Relaxed point defects in Bi2TeSe2 (R-3m)

Each is one defect in a periodic cell, named by the atoms that it adds and removes. Nearby atoms may have rearranged, and its site needn't be the most stable one. Unless it was free, the lattice is the bulk crystal's, which may come from another functional.

Br in place of one Te atom (Bi38BrSe38Te18, charge +1), relaxed in r2SCAN+rVV10:
95
Lattice="6.3533 8.5589 9.9578 4.2356 -9.7816 9.9578 10.5889 -1.2227 -9.9578" pbc="T T T"
Se 12.703 -4.89 -3.621
Se 6.355 -1.224 -3.621
Se 10.586 -1.224 -3.621
Se 12.704 2.443 -3.622
Bi 10.593 -6.097 -2.103
Bi 8.467 -2.447 -2.13
Bi 12.706 -2.446 -2.131
Bi 6.361 1.209 -2.102
Bi 10.586 1.227 -2.129
Bi 14.803 1.224 -2.103
Te 12.712 -7.345 -0.001
Te 6.353 -3.665 0.003
Te 10.593 -3.67 0.001
Te 14.822 -3.67 0.001
Br 0 0 0
Te 4.225 -0.001 0.003
Te 8.467 -0.002 0.001
Te 12.707 0.004 0
Te 10.591 3.669 0.001
Te 14.829 3.678 0
Bi 10.586 -8.559 2.116
Bi 8.463 -4.894 2.124
Bi 12.688 -4.889 2.108
Bi 6.367 -1.206 2.108
Bi 10.591 -1.224 2.135
Bi 14.833 -1.232 2.122
Bi 4.24 2.448 2.118
Bi 12.72 2.427 2.106
Bi 16.945 2.442 2.117
Bi 8.477 2.455 2.123
Bi 14.827 -8.521 2.171
Bi 2.154 -1.24 2.17
Bi 14.793 6.092 2.168
Se 12.699 -9.777 3.637
Se 14.824 -6.156 3.625
Se 6.342 -6.104 3.625
Se 10.58 -6.112 3.622
Se 12.707 -2.455 3.622
Se 16.943 -2.462 3.623
Se 4.199 -2.421 3.625
Se 8.464 -2.439 3.621
Se 2.124 1.23 3.642
Se 6.361 1.234 3.623
Se 10.603 1.23 3.619
Se 14.829 1.212 3.621
Se 8.488 4.9 3.622
Se 12.748 4.914 3.624
Se 16.945 4.885 3.638
Se 8.43 -7.359 6.335
Se 4.234 -7.33 6.321
Se 12.69 -7.345 6.338
Se 6.349 -3.658 6.337
Se 10.575 -3.674 6.339
Se 14.817 -3.678 6.337
Se 19.053 -3.675 6.317
Se 4.235 0.018 6.336
Se 8.471 0.011 6.337
Se 12.714 -0.005 6.338
Se 16.979 -0.023 6.334
Se 6.354 3.712 6.334
Se 10.599 3.668 6.337
Se 14.836 3.66 6.334
Se 8.478 7.332 6.321
Bi 6.386 -8.539 7.791
Bi 4.233 -4.887 7.841
Bi 12.7 -4.898 7.836
Bi 16.938 -4.893 7.841
Bi 6.345 -1.213 7.836
Bi 10.586 -1.221 7.824
Bi 19.025 -1.204 7.79
Bi 12.715 2.449 7.836
Bi 6.35 6.075 7.788
Bi 10.591 6.115 7.843
Bi 8.458 -4.872 7.853
Bi 14.811 -1.238 7.851
Bi 8.489 2.445 7.852
Te 6.348 -6.123 9.959
Te 10.586 -6.114 9.958
Te 8.471 -2.449 9.958
Te 12.71 -2.443 9.958
Te 16.953 -2.444 9.957
Te 6.356 1.225 9.957
Te 10.585 1.225 9.958
Te 14.825 1.221 9.956
Te 8.466 4.9 9.96
Bi 6.374 -3.668 12.061
Bi 10.592 -3.671 12.088
Bi 14.817 -3.653 12.061
Bi 8.472 0.001 12.089
Bi 12.712 0.003 12.089
Bi 10.585 3.653 12.062
Se 8.474 -4.887 13.581
Se 10.591 -1.221 13.58
Se 14.823 -1.22 13.579
Se 8.475 2.446 13.579

Br in place of one Te atom (Bi20BrSe20Te9, charge -1), relaxed in HSE06:
50
Lattice="-10.5889 3.6681 0 -4.2356 -4.8908 -9.9578 -6.3533 -6.1135 9.9578" pbc="T T T"
Br -4.255 -4.897 -9.702
Bi -8.465 -2.439 -7.921
Bi -12.667 -2.448 -7.73
Se -10.536 -3.652 -6.404
Se -14.815 -3.681 -6.325
Se -6.349 -3.645 -6.341
Se -12.661 0.022 -6.319
Se -16.962 -4.94 -3.46
Se -12.685 -4.866 -3.495
Se -8.461 -4.893 -3.51
Se -14.828 -1.232 -3.513
Se -10.603 -1.165 -3.484
Se -6.365 -1.21 -3.53
Bi -19.205 -6.181 -2.179
Bi -10.575 1.367 -2.159
Bi -14.844 -6.115 -2.072
Bi -10.601 -6.081 -2.089
Bi -6.392 -6.132 -2.058
Bi -8.492 -2.382 -2.055
Bi -4.231 -2.441 -2.077
Bi -12.705 -2.389 -2.04
Te -12.652 -7.371 0.013
Te -8.467 -7.384 0.009
Te -16.972 -7.335 0.024
Te -14.805 -3.684 0.019
Te -10.58 -3.677 -0.003
Te -6.348 -3.653 0.001
Te -8.517 0.034 0.02
Te -4.221 -0.005 0.002
Te -12.703 0.052 0.011
Bi -16.943 -4.898 2.085
Bi -12.704 -4.938 2.067
Bi -8.45 -4.933 2.059
Bi -14.784 -1.231 2.064
Bi -10.579 -1.233 2.105
Bi -6.341 -1.225 2.064
Bi -10.595 -8.56 2.183
Bi -2.094 -1.229 2.238
Se -14.796 -6.121 3.543
Se -6.34 -6.108 3.533
Se -12.712 -2.456 3.535
Se -8.481 -2.46 3.515
Se -4.269 -2.444 3.55
Se -10.568 -6.107 3.566
Se -8.495 -7.349 6.301
Se -14.83 -3.682 6.313
Se -6.381 -3.686 6.312
Se -10.597 -3.713 6.467
Bi -8.422 -4.924 7.753
Bi -12.702 -4.9 7.93

Br in place of one Te atom (Bi20BrSe20Te9, atomic moments summing to 0.6 μB), relaxed in HSE06:
50
Lattice="-10.5889 3.6681 0 -4.2356 -4.8908 -9.9578 -6.3533 -6.1135 9.9578" pbc="T T T"
Bi -8.45 -2.429 -7.908
Bi -12.661 -2.454 -7.797
Se -14.811 -3.664 -6.382
Se -6.341 -3.653 -6.397
Se -10.595 -3.629 -6.416
Se -12.686 0.025 -6.375
Se -16.973 -4.922 -3.539
Se -12.706 -4.88 -3.536
Se -8.475 -4.879 -3.549
Se -14.835 -1.234 -3.545
Se -10.59 -1.185 -3.545
Se -6.363 -1.227 -3.544
Bi -19.058 -6.103 -2.15
Bi -14.826 -6.112 -2.072
Bi -10.596 -6.094 -2.096
Bi -6.385 -6.095 -2.088
Bi -12.725 -2.425 -2.064
Bi -8.465 -2.42 -2.065
Bi -4.231 -2.445 -2.088
Bi -10.594 1.2 -2.14
Te -12.689 -7.352 -0.013
Te -8.465 -7.35 -0.006
Te -16.942 -7.331 0.002
Te -14.813 -3.671 -0.006
Te -10.585 -3.668 -0.002
Te -6.356 -3.667 0.003
Te -12.705 0.013 0.002
Te -8.482 0.014 0.009
Te -4.227 -0.007 -0.005
Bi -10.577 -8.537 2.137
Bi -16.939 -4.894 2.084
Bi -12.705 -4.918 2.061
Bi -8.445 -4.912 2.059
Bi -14.785 -1.243 2.084
Bi -10.575 -1.245 2.093
Bi -6.345 -1.226 2.067
Bi -2.112 -1.236 2.147
Se -10.581 -6.152 3.541
Se -14.808 -6.109 3.541
Se -6.336 -6.104 3.54
Se -12.696 -2.46 3.545
Se -8.464 -2.457 3.532
Se -4.197 -2.416 3.536
Se -8.485 -7.362 6.371
Se -14.83 -3.685 6.393
Se -10.575 -3.708 6.412
Se -6.359 -3.674 6.379
Bi -8.508 -4.883 7.793
Bi -12.719 -4.908 7.905
Br -16.939 -2.446 9.956

Cl in place of one Se atom (Bi20ClSe19Te10, charge +1), relaxed in r2SCAN+rVV10:
50
Lattice="-10.5889 3.6681 0 -4.2356 -4.8908 -9.9578 -6.3533 -6.1135 9.9578" pbc="T T T"
Bi -12.698 -2.443 -7.864
Bi -8.46 -2.4 -7.807
Se -10.564 -3.649 -6.358
Se -6.324 -3.659 -6.314
Se -14.815 -3.649 -6.343
Se -12.718 -0.001 -6.341
Se -16.972 -4.9 -3.626
Se -12.713 -4.884 -3.635
Se -8.475 -4.921 -3.627
Se -10.583 -1.25 -3.613
Se -6.33 -1.206 -3.629
Cl -14.82 -1.213 -3.471
Bi -19.084 -6.14 -2.159
Bi -10.621 -6.138 -2.182
Bi -8.437 -2.438 -2.151
Bi -14.84 -6.109 -2.134
Bi -10.604 1.218 -2.127
Bi -6.481 -6.187 -2.033
Bi -12.601 -2.506 -2.037
Bi -4.232 -2.311 -2.029
Te -8.465 -7.325 -0.059
Te -10.595 -3.667 -0.061
Te -4.233 -0.002 -0.05
Te -16.931 -7.338 -0.008
Te -12.701 -7.336 -0.022
Te -14.825 -3.67 -0.004
Te -6.356 -3.672 -0.003
Te -12.708 0.001 0.002
Te -8.465 -0.004 -0.024
Bi -16.951 -4.909 2.103
Bi -12.689 -4.883 2.108
Bi -14.8 -1.219 2.108
Bi -10.576 -1.201 2.118
Bi -6.343 -1.225 2.113
Bi -2.096 -1.243 2.113
Bi -10.626 -8.588 2.157
Bi -8.416 -4.906 2.166
Se -14.822 -6.096 3.618
Se -10.579 -6.099 3.606
Se -6.351 -6.114 3.621
Se -12.691 -2.439 3.606
Se -8.453 -2.435 3.61
Se -4.216 -2.435 3.603
Se -8.495 -7.336 6.34
Se -14.859 -3.688 6.299
Se -10.598 -3.662 6.309
Se -6.354 -3.691 6.284
Bi -12.728 -4.86 7.796
Bi -8.47 -4.861 7.797
Te -6.351 -6.106 9.942

Cl in place of one Se atom (Bi20ClSe19Te10, charge +1), relaxed in HSE06:
50
Lattice="-10.5889 3.6681 0 -4.2356 -4.8908 -9.9578 -6.3533 -6.1135 9.9578" pbc="T T T"
Bi -12.693 -2.444 -7.892
Bi -8.466 -2.395 -7.842
Se -14.81 -3.666 -6.418
Se -10.56 -3.651 -6.421
Se -6.334 -3.642 -6.384
Se -12.704 0.006 -6.423
Se -16.978 -4.911 -3.554
Se -12.716 -4.893 -3.578
Se -8.487 -4.922 -3.56
Se -6.341 -1.196 -3.573
Se -10.581 -1.248 -3.541
Cl -14.812 -1.214 -3.4
Bi -10.631 -6.13 -2.151
Bi -19.09 -6.146 -2.128
Bi -14.841 -6.108 -2.1
Bi -8.44 -2.435 -2.121
Bi -10.596 1.228 -2.1
Bi -6.494 -6.191 -2.007
Bi -12.592 -2.525 -2.006
Bi -4.242 -2.293 -2.006
Te -8.46 -7.322 -0.059
Te -10.606 -3.657 -0.065
Te -4.235 -0.008 -0.055
Te -16.929 -7.337 -0.004
Te -12.7 -7.337 -0.024
Te -14.83 -3.671 -0.005
Te -6.356 -3.672 -0.004
Te -12.706 0.002 0.005
Te -8.467 -0.002 -0.02
Bi -10.627 -8.596 2.132
Bi -16.934 -4.908 2.072
Bi -12.688 -4.884 2.076
Bi -8.413 -4.899 2.137
Bi -14.802 -1.227 2.079
Bi -10.564 -1.213 2.089
Bi -6.345 -1.229 2.084
Bi -2.086 -1.236 2.092
Se -10.576 -6.103 3.541
Se -12.687 -2.438 3.544
Se -4.213 -2.436 3.536
Se -14.817 -6.107 3.562
Se -6.363 -6.113 3.565
Se -8.447 -2.439 3.558
Se -6.353 -3.686 6.347
Se -8.49 -7.33 6.407
Se -14.854 -3.688 6.353
Se -10.602 -3.658 6.375
Bi -12.733 -4.86 7.825
Bi -8.472 -4.857 7.826
Te -6.352 -6.108 9.944

Cl in place of one Se atom (Bi20ClSe19Te10, atomic moments summing to 0.7 μB), relaxed in HSE06:
50
Lattice="-10.5889 3.6681 0 -4.2356 -4.8908 -9.9578 -6.3533 -6.1135 9.9578" pbc="T T T"
Bi -12.685 -2.449 -7.898
Bi -8.448 -2.412 -7.82
Se -14.816 -3.657 -6.426
Se -10.576 -3.664 -6.43
Se -6.315 -3.65 -6.399
Se -12.693 0.008 -6.418
Se -12.706 -4.889 -3.559
Se -8.468 -4.913 -3.552
Se -6.333 -1.197 -3.565
Se -16.982 -4.901 -3.55
Se -10.563 -1.244 -3.539
Cl -14.753 -1.22 -3.414
Bi -19.1 -6.144 -2.12
Bi -14.853 -6.101 -2.104
Bi -10.633 -6.137 -2.144
Bi -8.421 -2.435 -2.107
Bi -10.599 1.224 -2.081
Bi -6.472 -6.165 -2.028
Bi -12.576 -2.507 -1.996
Bi -4.233 -2.291 -1.994
Te -8.45 -7.323 -0.064
Te -10.587 -3.666 -0.057
Te -16.929 -7.336 -0.009
Te -12.703 -7.337 -0.023
Te -14.814 -3.666 -0.011
Te -6.363 -3.679 0.004
Te -12.723 -0.001 0.006
Te -8.483 0.003 -0.023
Te -4.252 0.012 -0.049
Bi -10.594 -8.568 2.105
Bi -16.936 -4.919 2.06
Bi -12.7 -4.893 2.064
Bi -8.419 -4.924 2.13
Bi -14.814 -1.235 2.079
Bi -10.575 -1.218 2.085
Bi -6.345 -1.241 2.09
Bi -2.088 -1.238 2.09
Se -10.582 -6.103 3.545
Se -12.707 -2.443 3.531
Se -8.472 -2.448 3.538
Se -4.233 -2.436 3.528
Se -14.809 -6.082 3.553
Se -6.362 -6.12 3.558
Se -8.508 -7.33 6.413
Se -14.872 -3.687 6.366
Se -10.616 -3.66 6.372
Se -6.37 -3.692 6.356
Bi -12.729 -4.855 7.834
Bi -8.486 -4.856 7.837
Te -6.369 -6.108 9.943

As in place of one Bi atom (AsBi19Se20Te10), loosely relaxed in r2SCAN+rVV10:
50
Lattice="-10.5889 3.6681 0 -4.2356 -4.8908 -9.9578 -6.3533 -6.1135 9.9578" pbc="T T T"
Te -4.25 -4.889 -9.926
Bi -8.463 -2.484 -7.814
Bi -12.678 -2.427 -7.796
Se -14.827 -3.659 -6.347
Se -10.574 -3.697 -6.333
Se -6.352 -3.698 -6.338
Se -12.667 0.047 -6.331
Se -16.955 -4.908 -3.605
Se -12.721 -4.909 -3.61
Se -8.485 -4.923 -3.62
Se -14.833 -1.237 -3.63
Se -10.583 -1.231 -3.6
Se -6.373 -1.221 -3.621
Bi -12.705 -2.436 -2.15
Bi -19.067 -6.119 -2.113
Bi -14.833 -6.069 -2.06
Bi -10.601 -6.122 -2.104
Bi -6.373 -6.126 -2.121
Bi -8.454 -2.468 -2.081
Bi -4.247 -2.434 -2.148
Bi -10.636 1.203 -2.061
Te -16.95 -7.325 0.028
Te -12.711 -7.324 0.028
Te -8.474 -7.342 0.008
Te -10.579 -3.671 0.016
Te -6.307 -3.684 -0.006
Te -14.817 -3.618 0.018
Te -12.755 -0.019 -0.002
Te -8.479 -0.009 0.047
Te -4.248 -0.011 0.008
Bi -16.878 -4.858 2.088
Bi -12.741 -4.876 2.098
Bi -8.439 -4.86 2.086
Bi -6.36 -1.298 2.1
Bi -2.11 -1.279 2.074
Bi -10.648 -1.19 2.08
Bi -10.574 -8.545 2.165
As -14.824 -1.231 2.152
Se -6.092 -5.96 3.503
Se -4.235 -2.724 3.501
Se -12.96 -2.301 3.503
Se -14.814 -6.107 3.614
Se -10.57 -6.066 3.609
Se -8.505 -2.436 3.593
Se -8.451 -7.322 6.332
Se -14.845 -3.688 6.374
Se -10.632 -3.65 6.352
Se -6.377 -3.678 6.36
Bi -12.721 -4.877 7.835
Bi -8.502 -4.885 7.846

As in place of one Bi atom (AsBi19Se20Te10, charge +2), loosely relaxed in r2SCAN+rVV10:
50
Lattice="-10.5889 3.6681 0 -4.2356 -4.8908 -9.9578 -6.3533 -6.1135 9.9578" pbc="T T T"
Te -4.235 -4.881 -9.939
Bi -8.454 -2.544 -7.803
Bi -12.629 -2.369 -7.742
Se -10.559 -3.697 -6.296
Se -6.327 -3.697 -6.317
Se -14.779 -3.607 -6.305
Se -12.637 0.079 -6.311
Se -14.846 -1.219 -3.676
Se -16.961 -4.903 -3.616
Se -12.728 -4.91 -3.611
Se -8.508 -4.914 -3.632
Se -10.58 -1.238 -3.614
Se -6.384 -1.224 -3.638
Bi -8.488 -2.467 -2.155
Bi -12.786 -2.406 -2.225
Bi -4.253 -2.422 -2.16
Bi -19.061 -6.095 -2.082
Bi -10.604 -6.137 -2.1
Bi -6.392 -6.131 -2.135
Bi -14.834 -6.043 -2.082
Bi -10.648 1.214 -2.08
Te -12.711 -7.343 0.033
Te -8.458 -7.328 0.011
Te -6.324 -3.66 -0.013
Te -14.821 -3.587 -0.018
Te -12.738 -0.01 -0.013
Te -4.223 -0.039 0.014
Te -16.945 -7.327 0.054
Te -10.594 -3.667 0.098
Te -8.509 -0.001 0.129
As -14.829 -0.986 1.803
Bi -8.655 -4.782 2.026
Bi -12.861 -4.974 2.083
Bi -16.851 -4.935 2.061
Bi -6.308 -1.264 2.115
Bi -2.06 -1.228 2.079
Bi -10.475 -1.024 2.072
Bi -10.568 -8.548 2.153
Se -4.2 -2.691 3.426
Se -14.849 -6.201 3.623
Se -10.642 -6.046 3.588
Se -13.626 -2.464 3.628
Se -8.509 -2.398 3.579
Se -15.991 -2.424 3.656
Se -8.416 -7.313 6.306
Se -6.363 -3.683 6.347
Se -10.639 -3.645 6.323
Se -14.818 -3.749 6.482
Bi -12.62 -4.885 7.809
Bi -8.455 -4.895 7.837

As in place of one Bi atom (AsBi19Se20Te10, charge +2), loosely relaxed in HSE06:
50
Lattice="-10.5889 3.6681 0 -4.2356 -4.8908 -9.9578 -6.3533 -6.1135 9.9578" pbc="T T T"
Bi -8.449 -2.551 -7.833
Bi -12.625 -2.371 -7.774
Se -10.556 -3.695 -6.357
Se -6.32 -3.695 -6.374
Se -14.77 -3.593 -6.353
Se -12.64 0.071 -6.37
Se -16.962 -4.891 -3.554
Se -12.732 -4.898 -3.556
Se -8.504 -4.899 -3.571
Se -14.836 -1.224 -3.622
Se -10.578 -1.239 -3.557
Se -6.382 -1.224 -3.581
Bi -12.79 -2.399 -2.196
Bi -19.063 -6.092 -2.062
Bi -10.603 -6.136 -2.08
Bi -6.396 -6.126 -2.101
Bi -14.837 -6.023 -2.052
Bi -8.482 -2.468 -2.123
Bi -4.262 -2.431 -2.116
Bi -10.65 1.222 -2.063
Te -10.592 -10.988 0.014
Te -16.947 -7.321 0.049
Te -12.709 -7.333 0.029
Te -8.456 -7.328 0.004
Te -6.311 -3.665 -0.005
Te -14.823 -3.598 -0.019
Te -12.741 -0.014 -0.003
Te -4.223 -0.043 0.016
Te -10.593 -3.667 0.093
Te -8.508 -0.004 0.121
As -14.825 -0.995 1.82
Bi -16.844 -4.957 2.02
Bi -12.867 -4.991 2.045
Bi -8.683 -4.763 1.991
Bi -2.051 -1.224 2.042
Bi -10.448 -1.004 2.048
Bi -10.565 -8.547 2.123
Bi -6.307 -1.265 2.074
Se -4.202 -2.701 3.365
Se -10.646 -6.049 3.524
Se -8.5 -2.394 3.524
Se -14.848 -6.204 3.566
Se -13.641 -2.478 3.594
Se -15.978 -2.435 3.624
Se -8.434 -7.323 6.372
Se -10.642 -3.662 6.401
Se -6.375 -3.683 6.409
Se -14.819 -3.732 6.503
Bi -12.631 -4.882 7.819
Bi -8.46 -4.91 7.858

As in place of one Bi atom (AsBi19Se20Te10), relaxed in HSE06:
50
Lattice="-10.5889 3.6681 0 -4.2356 -4.8908 -9.9578 -6.3533 -6.1135 9.9578" pbc="T T T"
Te -4.246 -4.894 -9.918
Bi -8.456 -2.496 -7.846
Bi -12.672 -2.421 -7.826
Se -14.818 -3.654 -6.401
Se -10.568 -3.699 -6.397
Se -6.352 -3.7 -6.395
Se -12.669 0.043 -6.392
Se -12.715 -4.897 -3.561
Se -8.482 -4.916 -3.556
Se -14.838 -1.236 -3.581
Se -6.375 -1.218 -3.574
Se -16.953 -4.902 -3.547
Se -10.61 -1.225 -3.546
Bi -19.066 -6.128 -2.1
Bi -10.603 -6.125 -2.081
Bi -6.38 -6.128 -2.094
Bi -12.71 -2.427 -2.141
Bi -4.27 -2.433 -2.12
Bi -14.82 -6.042 -2.01
Bi -8.438 -2.473 -2.027
Bi -10.657 1.187 -2.029
Te -16.951 -7.317 0.026
Te -12.705 -7.314 0.032
Te -8.474 -7.341 0.009
Te -10.577 -3.673 0.025
Te -6.331 -3.672 -0.029
Te -14.824 -3.647 0
Te -12.741 -0.006 -0.023
Te -4.245 -0.017 0.014
Te -8.478 -0.016 0.058
Bi -16.861 -4.866 2.044
Bi -8.453 -4.845 2.045
Bi -2.084 -1.271 2.025
Bi -10.641 -1.161 2.035
Bi -10.57 -8.552 2.135
Bi -12.759 -4.891 2.06
Bi -6.377 -1.313 2.062
As -14.825 -1.233 2.24
Se -10.57 -6.068 3.54
Se -6.075 -5.955 3.48
Se -4.232 -2.748 3.464
Se -8.51 -2.433 3.535
Se -12.978 -2.285 3.474
Se -14.813 -6.115 3.561
Se -8.466 -7.329 6.393
Se -14.818 -3.678 6.421
Se -10.619 -3.675 6.407
Se -6.383 -3.678 6.411
Bi -12.711 -4.868 7.835
Bi -8.506 -4.894 7.867

Si in place of one Bi atom (Bi19Se20SiTe10, charge -1), loosely relaxed in r2SCAN+rVV10:
50
Lattice="-10.5889 3.6681 0 -4.2356 -4.8908 -9.9578 -6.3533 -6.1135 9.9578" pbc="T T T"
Te -4.246 -4.885 -9.925
Bi -8.464 -2.473 -7.824
Bi -12.691 -2.422 -7.817
Se -14.832 -3.669 -6.355
Se -10.572 -3.694 -6.352
Se -6.363 -3.696 -6.346
Se -12.671 0.054 -6.348
Se -16.947 -4.905 -3.606
Se -12.709 -4.909 -3.622
Se -8.488 -4.925 -3.617
Se -14.836 -1.237 -3.644
Se -10.589 -1.221 -3.59
Se -6.388 -1.227 -3.628
Bi -12.689 -2.437 -2.161
Bi -4.257 -2.436 -2.156
Bi -19.076 -6.139 -2.12
Bi -10.6 -6.125 -2.111
Bi -6.366 -6.123 -2.13
Bi -14.825 -6.021 -2.026
Bi -8.416 -2.482 -2.043
Bi -10.669 1.176 -2.012
Te -16.949 -7.326 0.017
Te -12.71 -7.319 0.026
Te -8.473 -7.339 0.009
Te -10.582 -3.678 0.011
Te -6.299 -3.691 -0.021
Te -14.819 -3.599 0.009
Te -12.773 -0.033 -0.017
Te -8.479 -0.016 0.047
Te -4.248 -0.014 0.01
Bi -8.39 -4.875 2.103
Bi -16.862 -4.811 2.094
Bi -12.741 -4.833 2.117
Bi -6.344 -1.328 2.117
Bi -2.143 -1.306 2.087
Bi -10.676 -1.209 2.092
Bi -10.582 -8.54 2.162
Si -14.815 -1.242 2.16
Se -6.081 -5.958 3.5
Se -4.228 -2.738 3.481
Se -12.959 -2.297 3.497
Se -14.815 -6.093 3.614
Se -10.56 -6.062 3.603
Se -8.497 -2.447 3.6
Se -8.464 -7.331 6.345
Se -14.832 -3.68 6.372
Se -10.628 -3.658 6.369
Se -6.378 -3.682 6.354
Bi -12.733 -4.869 7.833
Bi -8.519 -4.875 7.845

Si in place of one Bi atom (Bi19Se20SiTe10, charge +1), relaxed in r2SCAN+rVV10:
50
Lattice="-10.5889 3.6681 0 -4.2356 -4.8908 -9.9578 -6.3533 -6.1135 9.9578" pbc="T T T"
Bi -8.458 -2.513 -7.821
Bi -12.686 -2.406 -7.8
Se -10.583 -3.725 -6.357
Se -12.65 0.063 -6.375
Se -6.349 -3.684 -6.317
Se -14.813 -3.626 -6.299
Se -14.848 -1.234 -3.655
Se -16.984 -4.931 -3.581
Se -12.724 -4.855 -3.617
Se -8.512 -4.916 -3.624
Se -6.337 -1.267 -3.639
Se -10.652 -1.199 -3.641
Bi -12.749 -2.428 -2.204
Bi -4.281 -2.447 -2.154
Bi -10.623 1.213 -2.182
Bi -19.103 -6.102 -2.096
Bi -14.834 -6.054 -2.058
Bi -10.606 -6.114 -2.113
Bi -6.393 -6.134 -2.134
Bi -8.454 -2.489 -2.078
Te -14.829 -3.73 -0.099
Te -6.398 -3.646 -0.124
Te -8.482 -7.351 -0.021
Te -16.948 -7.334 0.017
Te -12.718 -7.321 0.037
Te -10.588 -3.648 0.038
Te -4.248 -0.027 -0.009
Te -0.038 -0.032 0.047
Te -8.505 -0.01 0.072
Te -13.185 -0.276 0.435
Bi -16.829 -4.9 1.994
Bi -8.486 -4.787 2.008
Bi -6.405 -1.262 2.041
Bi -10.565 -8.567 2.134
Bi -12.747 -4.943 2.061
Bi -10.604 -1.153 2.147
Bi -2.071 -1.238 2.138
Si -14.449 -0.999 2.641
Se -5.794 -5.777 3.158
Se -14.816 -6.145 3.59
Se -10.576 -6.063 3.552
Se -8.499 -2.438 3.604
Se -4.172 -2.611 3.65
Se -12.837 -2.297 3.655
Se -8.443 -7.314 6.282
Se -10.642 -3.76 6.326
Se -14.938 -3.757 6.358
Se -6.396 -3.676 6.352
Bi -12.681 -4.936 7.814
Bi -8.515 -4.902 7.805

Si in place of one Bi atom (Bi19Se20SiTe10, atomic moments summing to 0.6 μB), loosely relaxed in r2SCAN+rVV10:
50
Lattice="-10.5889 3.6681 0 -4.2356 -4.8908 -9.9578 -6.3533 -6.1135 9.9578" pbc="T T T"
Te -4.264 -4.896 -9.91
Bi -8.472 -2.491 -7.81
Bi -12.684 -2.423 -7.781
Se -14.834 -3.659 -6.338
Se -10.577 -3.708 -6.329
Se -6.366 -3.707 -6.333
Se -12.673 0.051 -6.323
Se -16.966 -4.916 -3.6
Se -12.732 -4.911 -3.603
Se -8.492 -4.927 -3.611
Se -14.843 -1.242 -3.636
Se -10.583 -1.236 -3.584
Se -6.379 -1.228 -3.614
Bi -12.71 -2.438 -2.157
Bi -4.256 -2.439 -2.153
Bi -19.081 -6.127 -2.112
Bi -10.61 -6.127 -2.098
Bi -6.385 -6.134 -2.125
Bi -14.84 -6.046 -2.03
Bi -8.439 -2.485 -2.049
Bi -10.662 1.186 -2.041
Te -16.961 -7.326 0.032
Te -12.719 -7.322 0.035
Te -8.485 -7.347 0.014
Te -10.588 -3.672 0.023
Te -6.284 -3.708 0.013
Te -14.825 -3.588 0.04
Te -12.807 -0.054 0.034
Te -4.253 -0.014 0.012
Te -8.489 -0.016 0.06
Bi -16.878 -4.854 2.087
Bi -12.76 -4.879 2.104
Bi -8.446 -4.854 2.084
Bi -6.374 -1.312 2.098
Bi -2.111 -1.285 2.07
Bi -10.659 -1.184 2.084
Bi -10.585 -8.544 2.179
Si -14.816 -1.226 2.19
Se -6.028 -5.919 3.423
Se -4.239 -2.815 3.425
Se -13.035 -2.269 3.438
Se -14.823 -6.111 3.62
Se -10.577 -6.062 3.615
Se -8.518 -2.44 3.599
Se -8.451 -7.327 6.335
Se -14.869 -3.7 6.386
Se -6.386 -3.679 6.359
Se -10.643 -3.648 6.361
Bi -12.727 -4.876 7.832
Bi -8.514 -4.882 7.843

Si in place of one Bi atom (Bi19Se20SiTe10, charge +1), relaxed in HSE06:
50
Lattice="-10.5889 3.6681 0 -4.2356 -4.8908 -9.9578 -6.3533 -6.1135 9.9578" pbc="T T T"
Te -4.268 -4.914 -9.906
Bi -8.453 -2.517 -7.851
Bi -12.689 -2.402 -7.836
Se -10.584 -3.718 -6.419
Se -6.346 -3.688 -6.375
Se -14.81 -3.623 -6.35
Se -12.656 0.053 -6.431
Se -8.509 -4.911 -3.563
Se -12.725 -4.838 -3.56
Se -6.331 -1.267 -3.584
Se -14.849 -1.236 -3.601
Se -10.676 -1.184 -3.587
Se -16.995 -4.926 -3.538
Bi -12.753 -2.422 -2.183
Bi -10.612 1.225 -2.169
Bi -19.111 -6.096 -2.069
Bi -10.606 -6.111 -2.088
Bi -6.401 -6.14 -2.107
Bi -4.298 -2.45 -2.123
Bi -14.844 -6.033 -2.028
Bi -8.446 -2.494 -2.043
Te -14.834 -3.724 -0.086
Te -6.392 -3.645 -0.119
Te -8.482 -7.354 -0.027
Te -16.948 -7.319 0.015
Te -12.719 -7.312 0.035
Te -10.574 -3.651 0.041
Te -4.253 -0.03 -0.007
Te -8.493 -0.022 0.083
Te -13.218 -0.295 0.434
Bi -12.735 -4.961 2.033
Bi -16.817 -4.91 1.966
Bi -8.494 -4.772 1.977
Bi -6.413 -1.247 2.013
Bi -10.56 -8.575 2.105
Bi -2.069 -1.255 2.116
Bi -10.624 -1.147 2.121
Si -14.436 -0.998 2.618
Se -5.781 -5.773 3.077
Se -14.809 -6.149 3.529
Se -10.57 -6.065 3.49
Se -8.504 -2.434 3.536
Se -4.159 -2.615 3.611
Se -12.829 -2.288 3.624
Se -8.453 -7.326 6.349
Se -14.926 -3.763 6.413
Se -10.637 -3.789 6.384
Se -6.403 -3.67 6.413
Bi -12.668 -4.946 7.848
Bi -8.518 -4.915 7.825
